Relaxed structures from a DFT study of Al at the coincidence interface of Ir(111) with β-Si3N4(0001)

They can include metastable forms and reference structures, such as a clean host or a free molecule. Learned potentials proposed many of the starting structures, and made any amorphous part.

A slab (AlIr124N96Si72), relaxed in r2SCAN with the first 67 atoms held:
293
Lattice="13.5935 0 0 -6.7967 11.7723 0 0 0 34.08" pbc="T T F"
N 4.512 0.007 15.265
N 11.263 1.143 15.309
N 2.021 1.412 15.267
N 6.974 1.462 15.267
Si 5.238 1.579 15.294
N 4.63 4.959 15.343
N 0.153 5.286 15.309
N 8.916 5.365 15.309
N -2.256 8.92 15.267
N 1.944 9.202 15.343
N 6.962 9.406 15.343
Si -1.286 10.365 15.294
Si -4.009 11.622 15.294
Si -1.24 2.526 15.41
Si 9.57 3.73 15.41
Si -1.59 5.539 15.41
Si 5.612 6.444 15.424
Si 2.74 7.608 15.424
Si 5.184 9.514 15.424
N 11.308 3.931 15.517
N 4.512 7.856 15.495
Si 10.638 0.276 16.682
Si 7.883 1.437 16.733
Si 1.588 2.211 16.733
N 4.718 2.366 16.71
N 2.419 3.825 16.675
Si 4.221 4.007 16.731
Si 1.216 5.178 16.682
Si 8.479 6.34 16.682
N 6.784 6.451 16.665
N 2.16 6.59 16.665
N -4.545 8.058 16.675
Si -2.731 8.146 16.733
Si 7.99 9.528 16.731
Si 1.325 10.032 16.731
N -0.345 10.422 16.71
N 4.593 10.525 16.665
N -4.431 10.778 16.71
N 2.068 11.683 16.675
N -0.155 2.509 16.801
N 9.012 2.798 16.801
N -2.118 6.487 16.801
Ir 4.514 1.592 18.641
Ir 10.074 1.666 18.585
Ir 0.295 3.995 18.585
Ir 9.963 6.134 18.585
Ir -3.658 10.989 18.641
Ir -0.913 10.986 18.641
Ir -0.835 1.588 18.661
Ir 8.554 3.848 18.661
Ir 7.115 6.255 18.73
Ir -0.98 6.359 18.661
Ir 1.825 6.401 18.73
Ir 4.596 10.91 18.73
Ir 11.308 3.931 18.84
Ir 3.032 3.961 18.783
Ir 5.827 3.951 18.783
Ir 8.624 8.521 18.783
Ir 0.473 8.669 18.783
Ir 7.236 10.947 18.783
Ir 1.879 11.084 18.783
Ir 1.815 1.53 18.889
Ir 7.179 1.582 18.889
Ir 4.49 6.31 18.857
Ir 3.184 8.647 18.857
Ir 5.862 8.61 18.857
Ir -2.255 8.682 18.889
N 4.512 0.007 6.501
N 11.309 3.931 6.519
N 4.512 7.856 6.519
N 11.292 1.085 6.721
N 2.058 1.45 6.713
N 6.989 1.411 6.713
N 4.493 5.014 6.718
N 0.189 5.34 6.721
N 8.852 5.369 6.721
N -2.307 8.933 6.713
N 2.061 9.293 6.718
N 6.983 9.259 6.718
Si 2.811 0.054 6.941
Si 5.403 1.457 6.941
Si -1.474 10.283 6.941
Si 12.12 2.436 6.957
Si 9.609 3.977 6.957
Si -1.395 5.381 6.957
Si 5.325 6.362 6.956
Si 2.812 7.899 6.956
Si 5.399 9.306 6.956
N 9.045 0.006 8.084
Si 10.8 0.193 8.062
Si 8.006 1.432 8.055
Si 1.531 2.321 8.055
N 4.71 2.465 8.139
N 2.247 3.933 8.084
Si 4.002 4.121 8.058
Si 1.207 5.36 8.062
Si 8.326 6.241 8.062
N 9.041 7.854 8.084
Si -2.797 8.041 8.055
Si 8.002 9.281 8.058
Si 1.533 10.165 8.058
N -0.255 10.379 8.139
N -4.513 10.722 8.139
N -0.256 2.537 8.156
N 9.087 2.872 8.156
N -2.091 6.386 8.156
N 6.541 6.459 8.157
N 2.288 6.797 8.157
N 4.707 10.311 8.157
N 4.512 0.007 9.528
N 11.335 1.014 9.581
N 1.974 1.447 9.571
N 7.029 1.485 9.571
Si 5.262 1.638 9.603
Si -1.248 2.469 9.624
Si 9.524 3.765 9.624
N 11.309 3.931 9.559
N 4.535 4.943 9.578
N 0.229 5.412 9.581
N 8.77 5.368 9.581
Si -1.536 5.561 9.624
Si 5.549 6.394 9.624
Si 2.728 7.689 9.624
N 4.512 7.856 9.558
N -2.263 8.861 9.571
N 1.979 9.292 9.578
N 7.023 9.331 9.578
Si 5.26 9.484 9.624
Si -1.247 10.314 9.602
Si -4.072 11.614 9.602
N 9.046 0.005 11.026
Si 10.809 0.187 11.015
Si 8.009 1.441 11.005
Si 1.522 2.318 11.005
N -0.25 2.49 11.048
N 4.749 2.501 11.02
N 9.043 2.89 11.048
N 2.247 3.935 11.025
Si 4.01 4.12 11.015
Si 1.208 5.37 11.015
Si 8.316 6.237 11.015
N -2.053 6.414 11.048
N 6.547 6.411 11.046
N 2.244 6.816 11.046
N 9.04 7.854 11.025
Si -2.791 8.035 11.005
Si 7.998 9.288 11.015
Si 1.528 10.158 11.015
N -0.244 10.328 11.02
N 4.746 10.34 11.046
N -4.562 10.738 11.02
N 4.512 0.007 12.428
N 2 1.444 12.444
N 7.012 1.465 12.444
N -2.273 8.886 12.444
N 11.325 1.043 12.458
Si 5.239 1.629 12.451
Si -1.246 2.492 12.494
Si 9.543 3.751 12.494
N 11.309 3.931 12.507
N 4.529 4.974 12.464
N 0.208 5.389 12.458
N 8.8 5.361 12.458
Si -1.558 5.55 12.494
Si 5.557 6.423 12.495
Si 2.749 7.667 12.495
N 4.512 7.856 12.5
N 2.008 9.281 12.464
N 6.999 9.311 12.464
Si 5.23 9.477 12.495
Si -1.243 10.34 12.451
Si -4.052 11.598 12.451
Si 10.815 0.194 13.895
Si 8.011 1.446 13.879
Si 1.517 2.318 13.879
N -0.255 2.484 13.935
N 4.744 2.499 13.878
N 9.041 2.897 13.935
N 2.251 3.941 13.936
Si 4.032 4.121 13.905
Si 1.199 5.372 13.895
Si 8.319 6.228 13.895
N -2.046 6.413 13.935
N 6.559 6.425 13.922
N 2.25 6.797 13.922
N 9.033 7.855 13.936
Si -2.789 8.03 13.879
Si 7.987 9.307 13.905
Si 1.518 10.139 13.905
N -0.243 10.334 13.878
N 4.727 10.344 13.921
N -4.558 10.734 13.878
N 2.252 11.771 13.936
Ir 11.319 0.816 20.843
Ir 0.404 5.485 20.842
Ir 8.614 5.473 20.841
Ir 3.199 0.764 20.95
Ir 0.425 0.784 20.996
Ir 5.83 0.758 20.951
Ir 8.603 0.817 21.02
Ir -0.93 3.139 21.01
Ir 1.767 3.136 21.019
Ir 4.488 3.134 20.956
Ir 9.948 3.145 21.002
Ir 7.238 3.152 20.996
Ir -2.278 5.497 21.002
Ir 3.112 5.492 20.969
Ir 5.867 5.463 20.984
Ir -3.621 7.818 21.016
Ir -0.919 7.837 21.003
Ir 4.513 7.848 21.016
Ir 7.251 7.813 20.969
Ir 1.771 7.867 20.981
Ir -4.982 10.18 20.962
Ir 0.441 10.23 20.953
Ir 3.169 10.237 20.979
Ir 5.9 10.216 20.986
Ir -2.282 10.256 20.951
Ir 1.792 0 23.197
Ir 7.232 0.002 23.18
Ir 9.96 0 23.188
Ir 0.427 2.346 23.203
Ir 3.152 2.35 23.181
Ir 11.303 2.348 23.188
Ir 5.872 2.361 23.196
Ir 8.594 2.368 23.206
Ir -0.912 4.701 23.173
Ir 1.795 4.719 23.19
Ir 4.503 4.705 23.186
Ir 7.225 4.722 23.195
Ir 9.954 4.719 23.185
Ir -2.27 7.058 23.209
Ir 0.452 7.065 23.201
Ir 3.142 7.076 23.192
Ir 5.872 7.051 23.191
Ir 8.588 7.061 23.189
Ir -3.644 9.422 23.162
Ir -0.917 9.415 23.202
Ir 1.807 9.44 23.169
Ir 4.53 9.421 23.195
Ir 7.243 9.41 23.186
Ir -2.28 11.768 23.218
Ir 5.87 11.76 23.197
Ir 1.793 1.565 25.41
Ir 4.51 1.565 25.389
Ir 7.23 1.572 25.409
Ir 9.958 1.575 25.391
Ir 12.669 1.573 25.406
Ir 0.427 3.924 25.386
Ir 3.146 3.924 25.392
Ir 5.874 3.926 25.4
Ir 8.594 3.931 25.4
Ir 11.317 3.922 25.399
Ir -0.918 6.289 25.421
Ir 1.784 6.282 25.415
Ir 4.512 6.28 25.397
Ir 7.24 6.276 25.399
Ir 9.964 6.279 25.404
Ir -2.264 8.624 25.426
Ir 0.428 8.626 25.413
Ir 3.154 8.639 25.395
Ir 5.878 8.634 25.397
Ir 8.603 8.629 25.39
Ir -3.638 10.977 25.385
Ir -0.92 10.983 25.404
Ir 1.803 10.993 25.391
Ir 4.514 10.992 25.406
Ir 7.236 10.985 25.403
Ir 0.435 0.776 27.579
Ir 3.154 0.787 27.574
Ir 5.873 0.777 27.579
Ir 8.601 0.795 27.572
Ir 11.313 0.777 27.572
Ir 1.797 3.127 27.571
Ir 4.523 3.145 27.554
Ir 7.225 3.143 27.573
Ir 9.954 3.134 27.575
Ir -0.925 3.155 27.573
Ir -2.305 5.473 27.576
Ir 0.462 5.48 27.576
Ir 3.15 5.495 27.573
Ir 5.874 5.484 27.571
Ir 8.596 5.497 27.581
Ir -3.659 7.834 27.573
Ir 1.818 7.837 27.575
Ir 4.527 7.847 27.575
Ir 7.226 7.841 27.568
Ir -4.993 10.194 27.558
Ir -2.281 10.225 27.576
Ir 0.442 10.22 27.558
Ir 3.148 10.196 27.565
Ir 5.88 10.208 27.573
Al -0.923 7.846 27.679

A slab (AlIr124N96Si72), relaxed in r2SCAN with the first 67 atoms held:
293
Lattice="13.5935 0 0 -6.7967 11.7723 0 0 0 34.08" pbc="T T F"
N 4.512 0.007 15.265
N 11.263 1.143 15.309
N 2.021 1.412 15.267
N 6.974 1.462 15.267
Si 5.238 1.579 15.294
N 4.63 4.959 15.343
N 0.153 5.286 15.309
N 8.916 5.365 15.309
N -2.256 8.92 15.267
N 1.944 9.202 15.343
N 6.962 9.406 15.343
Si -1.286 10.365 15.294
Si -4.009 11.622 15.294
Si -1.24 2.526 15.41
Si 9.57 3.73 15.41
Si -1.59 5.539 15.41
Si 5.612 6.444 15.424
Si 2.74 7.608 15.424
Si 5.184 9.514 15.424
N 11.308 3.931 15.517
N 4.512 7.856 15.495
Si 10.638 0.276 16.682
Si 7.883 1.437 16.733
Si 1.588 2.211 16.733
N 4.718 2.366 16.71
N 2.419 3.825 16.675
Si 4.221 4.007 16.731
Si 1.216 5.178 16.682
Si 8.479 6.34 16.682
N 6.784 6.451 16.665
N 2.16 6.59 16.665
N -4.545 8.058 16.675
Si -2.731 8.146 16.733
Si 7.99 9.528 16.731
Si 1.325 10.032 16.731
N -0.345 10.422 16.71
N 4.593 10.525 16.665
N -4.431 10.778 16.71
N 2.068 11.683 16.675
N -0.155 2.509 16.801
N 9.012 2.798 16.801
N -2.118 6.487 16.801
Ir 4.514 1.592 18.641
Ir 10.074 1.666 18.585
Ir 0.295 3.995 18.585
Ir 9.963 6.134 18.585
Ir -3.658 10.989 18.641
Ir -0.913 10.986 18.641
Ir -0.835 1.588 18.661
Ir 8.554 3.848 18.661
Ir 7.115 6.255 18.73
Ir -0.98 6.359 18.661
Ir 1.825 6.401 18.73
Ir 4.596 10.91 18.73
Ir 11.308 3.931 18.84
Ir 3.032 3.961 18.783
Ir 5.827 3.951 18.783
Ir 8.624 8.521 18.783
Ir 0.473 8.669 18.783
Ir 7.236 10.947 18.783
Ir 1.879 11.084 18.783
Ir 1.815 1.53 18.889
Ir 7.179 1.582 18.889
Ir 4.49 6.31 18.857
Ir 3.184 8.647 18.857
Ir 5.862 8.61 18.857
Ir -2.255 8.682 18.889
N 4.512 0.007 6.502
N 11.309 3.931 6.52
N 4.512 7.855 6.52
N 11.292 1.085 6.722
N 2.057 1.449 6.714
N 6.988 1.411 6.714
N 4.492 5.014 6.718
N 0.189 5.34 6.722
N 8.852 5.369 6.722
N -2.306 8.932 6.714
N 2.061 9.293 6.718
N 6.983 9.259 6.718
Si 2.811 0.053 6.942
Si 5.403 1.457 6.942
Si -1.474 10.283 6.942
Si 12.12 2.436 6.958
Si 9.608 3.976 6.958
Si -1.396 5.381 6.958
Si 5.325 6.362 6.957
Si 2.812 7.898 6.957
Si 5.399 9.306 6.957
N 9.045 0.006 8.085
Si 10.8 0.193 8.063
Si 8.006 1.432 8.056
Si 1.53 2.321 8.056
N 4.709 2.465 8.139
N 2.246 3.933 8.085
Si 4.002 4.121 8.058
Si 1.207 5.36 8.063
Si 8.326 6.241 8.063
N 9.041 7.854 8.085
Si -2.798 8.04 8.056
Si 8.001 9.281 8.059
Si 1.533 10.165 8.058
N -0.255 10.379 8.139
N -4.513 10.721 8.14
N -0.256 2.537 8.157
N 9.087 2.872 8.157
N -2.091 6.385 8.157
N 6.541 6.459 8.158
N 2.288 6.797 8.158
N 4.707 10.31 8.158
N 4.512 0.007 9.529
N 11.335 1.014 9.582
N 1.973 1.447 9.571
N 7.028 1.485 9.571
Si 5.262 1.638 9.603
Si -1.248 2.468 9.625
Si 9.523 3.765 9.625
N 11.309 3.931 9.56
N 4.535 4.943 9.579
N 0.229 5.412 9.582
N 8.769 5.367 9.582
Si -1.536 5.56 9.625
Si 5.549 6.394 9.625
Si 2.728 7.689 9.625
N 4.512 7.855 9.558
N -2.263 8.861 9.571
N 1.978 9.292 9.579
N 7.023 9.331 9.579
Si 5.26 9.484 9.625
Si -1.247 10.314 9.603
Si -4.072 11.614 9.603
N 9.046 0.005 11.026
Si 10.808 0.187 11.016
Si 8.008 1.441 11.005
Si 1.522 2.318 11.005
N -0.251 2.49 11.048
N 4.749 2.501 11.02
N 9.043 2.89 11.048
N 2.247 3.935 11.026
Si 4.01 4.12 11.016
Si 1.208 5.37 11.016
Si 8.316 6.237 11.016
N -2.054 6.414 11.048
N 6.546 6.411 11.047
N 2.244 6.816 11.047
N 9.039 7.854 11.026
Si -2.792 8.035 11.005
Si 7.998 9.288 11.016
Si 1.528 10.158 11.016
N -0.244 10.328 11.02
N 4.746 10.34 11.047
N -4.563 10.738 11.02
N 4.512 0.007 12.428
N 2 1.443 12.445
N 7.012 1.465 12.445
N -2.273 8.886 12.445
N 11.325 1.044 12.459
Si 5.238 1.629 12.451
Si -1.246 2.492 12.494
Si 9.543 3.751 12.494
N 11.309 3.931 12.508
N 4.529 4.974 12.465
N 0.208 5.39 12.459
N 8.8 5.361 12.459
Si -1.558 5.55 12.494
Si 5.557 6.423 12.495
Si 2.749 7.667 12.495
N 4.512 7.855 12.501
N 2.008 9.281 12.465
N 6.999 9.311 12.465
Si 5.23 9.476 12.495
Si -1.244 10.34 12.451
Si -4.052 11.598 12.451
Si 10.815 0.194 13.895
Si 8.011 1.446 13.879
Si 1.517 2.318 13.879
N -0.255 2.485 13.935
N 4.743 2.499 13.879
N 9.041 2.897 13.935
N 2.251 3.941 13.936
Si 4.031 4.121 13.905
Si 1.199 5.372 13.895
Si 8.319 6.228 13.895
N -2.047 6.413 13.935
N 6.559 6.425 13.922
N 2.25 6.797 13.922
N 9.033 7.855 13.936
Si -2.789 8.03 13.879
Si 7.987 9.306 13.905
Si 1.518 10.139 13.905
N -0.243 10.334 13.878
N 4.727 10.344 13.922
N -4.558 10.734 13.879
N 2.252 11.771 13.936
Ir 11.317 0.82 20.843
Ir 0.403 5.489 20.844
Ir 8.612 5.476 20.843
Ir -4.99 10.188 20.948
Ir 0.42 0.786 20.993
Ir 3.199 0.763 20.952
Ir 5.829 0.76 20.953
Ir 8.604 0.818 21.02
Ir -0.929 3.136 21.002
Ir 1.761 3.137 21.018
Ir 4.486 3.136 20.955
Ir 9.946 3.147 21.002
Ir 7.239 3.153 20.994
Ir -2.28 5.494 20.999
Ir 3.113 5.492 20.969
Ir 5.865 5.465 20.983
Ir -3.62 7.825 21.021
Ir -0.922 7.841 21
Ir 7.253 7.816 20.971
Ir 1.77 7.871 20.983
Ir 4.512 7.852 21.017
Ir 0.451 10.235 20.952
Ir 3.173 10.245 20.969
Ir 5.897 10.217 20.984
Ir -2.285 10.253 20.956
Ir 1.791 -0.001 23.198
Ir 7.231 0.007 23.181
Ir 0.423 2.349 23.2
Ir 3.15 2.351 23.177
Ir 5.869 2.36 23.194
Ir 8.591 2.37 23.202
Ir 11.304 2.355 23.183
Ir -0.917 4.71 23.186
Ir 1.793 4.724 23.186
Ir 4.5 4.706 23.186
Ir 7.222 4.726 23.193
Ir 9.947 4.719 23.188
Ir -2.273 7.061 23.216
Ir 0.442 7.075 23.203
Ir 3.141 7.075 23.191
Ir 5.87 7.054 23.191
Ir 8.588 7.066 23.196
Ir -3.644 9.419 23.178
Ir -0.922 9.417 23.207
Ir 1.796 9.436 23.188
Ir 4.524 9.426 23.19
Ir 7.24 9.414 23.188
Ir -2.282 11.765 23.223
Ir 3.157 11.77 23.187
Ir 5.869 11.761 23.193
Ir 1.78 1.587 25.407
Ir 4.506 1.569 25.389
Ir 7.239 1.596 25.408
Ir 9.959 1.577 25.389
Ir 12.66 1.569 25.398
Ir 0.437 3.911 25.385
Ir 3.146 3.927 25.394
Ir 5.867 3.93 25.401
Ir 8.58 3.915 25.398
Ir 11.309 3.926 25.396
Ir -0.919 6.281 25.41
Ir 1.79 6.283 25.405
Ir 4.511 6.278 25.401
Ir 7.235 6.28 25.403
Ir 9.953 6.281 25.399
Al -2.279 8.64 25.428
Ir 0.436 8.637 25.406
Ir 3.177 8.639 25.398
Ir 5.852 8.636 25.398
Ir 8.601 8.63 25.397
Ir -3.637 10.976 25.394
Ir -0.922 10.993 25.394
Ir 1.802 11.001 25.387
Ir 4.514 11.001 25.402
Ir 7.227 10.99 25.392
Ir 0.437 0.782 27.576
Ir 3.147 0.79 27.563
Ir 5.879 0.791 27.566
Ir 8.591 0.791 27.571
Ir 11.306 0.787 27.575
Ir -0.929 3.146 27.572
Ir 1.793 3.14 27.577
Ir 4.514 3.137 27.561
Ir 7.223 3.145 27.585
Ir 9.956 3.146 27.573
Ir -2.284 5.501 27.568
Ir 0.441 5.484 27.568
Ir 3.143 5.5 27.569
Ir 5.879 5.495 27.575
Ir 8.591 5.49 27.567
Ir 4.514 7.845 27.585
Ir -3.617 7.861 27.55
Ir -0.948 7.868 27.553
Ir 1.803 7.855 27.567
Ir 7.221 7.852 27.559
Ir -4.996 10.2 27.555
Ir -2.283 10.18 27.554
Ir 0.43 10.2 27.556
Ir 3.152 10.209 27.565
Ir 5.88 10.21 27.572

A slab (AlIr124N96Si72), relaxed in r2SCAN with the first 67 atoms held:
293
Lattice="13.5935 0 0 -6.7967 11.7723 0 0 0 34.08" pbc="T T F"
N 4.512 0.007 15.265
N 11.263 1.143 15.309
N 2.021 1.412 15.267
N 6.974 1.462 15.267
Si 5.238 1.579 15.294
N 4.63 4.959 15.343
N 0.153 5.286 15.309
N 8.916 5.365 15.309
N -2.256 8.92 15.267
N 1.944 9.202 15.343
N 6.962 9.406 15.343
Si -1.286 10.365 15.294
Si -4.009 11.622 15.294
Si -1.24 2.526 15.41
Si 9.57 3.73 15.41
Si -1.59 5.539 15.41
Si 5.612 6.444 15.424
Si 2.74 7.608 15.424
Si 5.184 9.514 15.424
N 11.308 3.931 15.517
N 4.512 7.856 15.495
Si 10.638 0.276 16.682
Si 7.883 1.437 16.733
Si 1.588 2.211 16.733
N 4.718 2.366 16.71
N 2.419 3.825 16.675
Si 4.221 4.007 16.731
Si 1.216 5.178 16.682
Si 8.479 6.34 16.682
N 6.784 6.451 16.665
N 2.16 6.59 16.665
N -4.545 8.058 16.675
Si -2.731 8.146 16.733
Si 7.99 9.528 16.731
Si 1.325 10.032 16.731
N -0.345 10.422 16.71
N 4.593 10.525 16.665
N -4.431 10.778 16.71
N 2.068 11.683 16.675
N -0.155 2.509 16.801
N 9.012 2.798 16.801
N -2.118 6.487 16.801
Ir 4.514 1.592 18.641
Ir 10.074 1.666 18.585
Ir 0.295 3.995 18.585
Ir 9.963 6.134 18.585
Ir -3.658 10.989 18.641
Ir -0.913 10.986 18.641
Ir -0.835 1.588 18.661
Ir 8.554 3.848 18.661
Ir 7.115 6.255 18.73
Ir -0.98 6.359 18.661
Ir 1.825 6.401 18.73
Ir 4.596 10.91 18.73
Ir 11.308 3.931 18.84
Ir 3.032 3.961 18.783
Ir 5.827 3.951 18.783
Ir 8.624 8.521 18.783
Ir 0.473 8.669 18.783
Ir 7.236 10.947 18.783
Ir 1.879 11.084 18.783
Ir 1.815 1.53 18.889
Ir 7.179 1.582 18.889
Ir 4.49 6.31 18.857
Ir 3.184 8.647 18.857
Ir 5.862 8.61 18.857
Ir -2.255 8.682 18.889
N 4.512 0.007 6.501
N 11.309 3.931 6.519
N 4.512 7.856 6.519
N 11.292 1.085 6.721
N 2.058 1.45 6.713
N 6.988 1.412 6.713
N 4.492 5.014 6.718
N 0.189 5.34 6.721
N 8.852 5.369 6.721
N -2.307 8.933 6.713
N 2.061 9.293 6.718
N 6.983 9.259 6.718
Si 2.811 0.054 6.941
Si 5.403 1.457 6.941
Si -1.474 10.283 6.941
Si 12.12 2.436 6.957
Si 9.608 3.977 6.957
Si -1.395 5.381 6.957
Si 5.325 6.362 6.956
Si 2.812 7.899 6.956
Si 5.399 9.306 6.956
N 9.045 0.006 8.084
Si 10.8 0.193 8.062
Si 8.006 1.433 8.055
Si 1.53 2.321 8.055
N 4.71 2.466 8.139
N 2.247 3.933 8.084
Si 4.002 4.121 8.058
Si 1.207 5.36 8.062
Si 8.326 6.241 8.062
N 9.041 7.855 8.084
Si -2.798 8.041 8.055
Si 8.001 9.281 8.058
Si 1.533 10.165 8.058
N -0.255 10.379 8.139
N -4.513 10.722 8.139
N -0.256 2.537 8.156
N 9.087 2.872 8.156
N -2.091 6.385 8.156
N 6.541 6.459 8.157
N 2.288 6.797 8.157
N 4.707 10.311 8.157
N 4.512 0.007 9.528
N 11.335 1.014 9.581
N 1.973 1.447 9.571
N 7.028 1.486 9.571
Si 5.262 1.638 9.602
Si -1.248 2.469 9.624
Si 9.524 3.765 9.624
N 11.309 3.931 9.559
N 4.535 4.943 9.578
N 0.229 5.412 9.581
N 8.769 5.368 9.581
Si -1.536 5.561 9.624
Si 5.549 6.394 9.624
Si 2.728 7.689 9.624
N 4.512 7.856 9.558
N -2.263 8.861 9.571
N 1.978 9.292 9.578
N 7.023 9.331 9.578
Si 5.26 9.484 9.624
Si -1.247 10.314 9.602
Si -4.072 11.614 9.602
N 9.046 0.005 11.025
Si 10.808 0.187 11.015
Si 8.009 1.441 11.005
Si 1.522 2.319 11.005
N -0.251 2.49 11.048
N 4.749 2.501 11.02
N 9.043 2.89 11.048
N 2.247 3.935 11.025
Si 4.01 4.12 11.015
Si 1.208 5.37 11.015
Si 8.316 6.237 11.015
N -2.053 6.414 11.048
N 6.546 6.411 11.046
N 2.244 6.816 11.046
N 9.04 7.854 11.025
Si -2.792 8.035 11.005
Si 7.998 9.288 11.015
Si 1.528 10.158 11.015
N -0.244 10.328 11.02
N 4.746 10.34 11.046
N -4.563 10.738 11.02
N 4.512 0.007 12.428
N 2 1.444 12.444
N 7.012 1.465 12.444
N -2.273 8.886 12.444
N 11.325 1.044 12.458
Si 5.238 1.629 12.451
Si -1.246 2.493 12.494
Si 9.543 3.751 12.494
N 11.309 3.931 12.507
N 4.529 4.974 12.464
N 0.208 5.39 12.458
N 8.8 5.361 12.458
Si -1.558 5.551 12.494
Si 5.557 6.423 12.495
Si 2.749 7.667 12.495
N 4.512 7.856 12.5
N 2.008 9.281 12.464
N 6.999 9.311 12.464
Si 5.23 9.477 12.495
Si -1.243 10.34 12.451
Si -4.052 11.598 12.451
Si 10.815 0.194 13.895
Si 8.011 1.446 13.879
Si 1.517 2.318 13.879
N -0.255 2.484 13.935
N 4.743 2.499 13.878
N 9.041 2.897 13.935
N 2.251 3.941 13.936
Si 4.031 4.121 13.905
Si 1.199 5.372 13.895
Si 8.319 6.228 13.895
N -2.046 6.413 13.935
N 6.559 6.425 13.922
N 2.25 6.798 13.922
N 9.033 7.855 13.936
Si -2.789 8.03 13.879
Si 7.987 9.307 13.905
Si 1.518 10.139 13.905
N -0.243 10.333 13.878
N 4.727 10.344 13.921
N -4.558 10.734 13.878
N 2.252 11.771 13.935
Ir 11.316 0.818 20.843
Ir 0.402 5.487 20.842
Ir 8.612 5.475 20.842
Ir 3.199 0.764 20.949
Ir 0.423 0.788 20.994
Ir 5.83 0.763 20.951
Ir 8.602 0.817 21.022
Ir -0.928 3.136 21.002
Ir 1.763 3.138 21.02
Ir 4.485 3.136 20.956
Ir 7.235 3.153 20.993
Ir 9.95 3.151 21.013
Ir -2.277 5.498 21.001
Ir 3.113 5.492 20.971
Ir 5.867 5.467 20.983
Ir -3.623 7.824 21.025
Ir -0.92 7.835 20.994
Ir 4.512 7.849 21.016
Ir 7.253 7.814 20.969
Ir 1.773 7.869 20.981
Ir -4.981 10.184 20.952
Ir 0.439 10.227 20.965
Ir 3.17 10.243 20.971
Ir 5.902 10.214 20.991
Ir -2.288 10.257 20.951
Ir 7.231 0.012 23.18
Ir 9.956 0 23.189
Ir 0.423 2.35 23.204
Ir 3.149 2.354 23.178
Ir 5.87 2.362 23.198
Ir 8.59 2.37 23.205
Ir 11.307 2.35 23.189
Ir -0.92 4.711 23.184
Ir 1.794 4.722 23.187
Ir 4.499 4.707 23.185
Ir 7.223 4.725 23.196
Ir 9.945 4.714 23.173
Ir -2.273 7.059 23.208
Ir 0.447 7.071 23.195
Ir 3.143 7.076 23.191
Ir 5.872 7.056 23.191
Ir 8.583 7.062 23.195
Ir -3.638 9.416 23.183
Ir -0.911 9.427 23.181
Ir 1.798 9.434 23.187
Ir 4.524 9.425 23.195
Ir 7.234 9.419 23.169
Ir -5.005 11.767 23.196
Ir -2.285 11.771 23.218
Ir 5.867 11.765 23.196
Ir 1.793 1.568 25.41
Ir 4.507 1.569 25.388
Ir 7.231 1.577 25.41
Ir 9.954 1.584 25.396
Ir 12.665 1.57 25.4
Ir 0.427 3.93 25.388
Ir 3.143 3.926 25.393
Ir 5.872 3.931 25.398
Ir 8.595 3.932 25.399
Ir 11.306 3.927 25.401
Ir -0.928 6.286 25.413
Ir 1.788 6.282 25.399
Ir 4.512 6.283 25.398
Ir 7.243 6.283 25.415
Ir 9.955 6.287 25.406
Ir -2.289 8.629 25.424
Ir 0.433 8.64 25.396
Ir 3.155 8.641 25.396
Ir 5.877 8.638 25.396
Ir 8.608 8.622 25.406
Ir -3.637 10.975 25.404
Ir -0.921 10.993 25.385
Ir 1.795 10.999 25.397
Ir 4.517 10.995 25.406
Ir 7.229 10.985 25.397
Ir 0.429 0.79 27.579
Ir 3.157 0.781 27.578
Ir 5.876 0.79 27.574
Ir 8.596 0.789 27.573
Ir 11.301 0.781 27.573
Ir -0.924 3.138 27.575
Ir 1.795 3.141 27.567
Ir 4.507 3.149 27.553
Ir 7.223 3.135 27.578
Ir 9.954 3.158 27.573
Ir -2.261 5.481 27.575
Ir 0.437 5.496 27.579
Ir 3.15 5.492 27.564
Ir 5.876 5.494 27.58
Ir 8.571 5.489 27.576
Ir -0.9 7.841 27.579
Ir 7.207 7.839 27.568
Ir 1.801 7.851 27.573
Ir 4.502 7.851 27.575
Ir -5.005 10.222 27.559
Ir -2.283 10.226 27.576
Ir 0.43 10.197 27.557
Ir 3.156 10.211 27.567
Ir 5.885 10.202 27.572
Al -3.642 7.851 27.679
